Relaxed structures from a DFT study of a free-standing (100) film of 4 cation layers cut from non-polar orthorhombic (Pbcn) Hf0.5Zr0.5O2; indexed on a 4.9 × 5.7 × 5.2 Å cell, Hf and Zr in alternate planes, bare

They can include metastable forms, forms that only their symmetry keeps from distorting, and reference structures, such as a clean host or a free molecule. Many lattices were held, and may come from another functional. Learned potentials proposed many of the starting structures, and made any amorphous part.

A film (4 Hf, 16 O and 4 Zr atoms), relaxed in r2SCAN+rVV10:
24
Lattice="5.2088 0 0 0 5.6945 0 0 0 23.5" pbc="T T F"
O 0.412 0.537 6.999
O 2.988 5.162 7.002
Zr 4.024 0.845 8.008
Hf 1.422 4.881 8.105
O 4.826 5.137 9.238
O 2.225 0.534 9.298
O 4.809 2.304 9.332
O 2.195 3.362 9.303
Hf 1.229 1.861 10.507
Zr 3.837 3.856 10.503
O 2.958 2.222 11.595
O 0.368 3.462 11.612
O 0.368 0.615 11.887
O 2.958 5.069 11.905
Zr 3.837 1.009 12.997
Hf 1.229 4.708 12.992
O 2.195 0.515 14.197
O 2.225 3.382 14.202
O 4.81 5.151 14.169
O 4.826 2.29 14.261
Hf 1.421 2.034 15.395
Zr 4.024 3.693 15.492
O 2.989 2.314 16.497
O 0.411 3.383 16.501

A film (4 Hf, 16 O and 4 Zr atoms), relaxed in r2SCAN+rVV10:
24
Lattice="5.2088 0 0 0 5.6945 0 0 0 23.6" pbc="T T F"
O 2.585 0.24 6.993
O 2.124 3.064 7.096
Zr 3.187 1.752 8.085
Hf 1.554 4.684 8.126
O 4.896 4.965 8.891
O 2.186 0.573 9.448
O 4.83 2.282 9.42
O 2.338 3.396 9.543
Zr 4.044 4.064 10.511
Hf 1.228 1.865 10.69
O 2.986 2.263 11.727
O 0.393 3.474 11.725
O 0.329 0.525 11.899
O 2.985 5.1 11.971
Zr 3.85 1.045 13.062
Hf 1.295 4.705 13.105
O 2.211 0.545 14.249
O 4.898 2.295 14.336
O 2.273 3.402 14.329
O 4.86 5.155 14.267
Hf 1.474 2.032 15.513
Zr 4.092 3.685 15.567
O 3.067 2.279 16.575
O 0.468 3.378 16.607
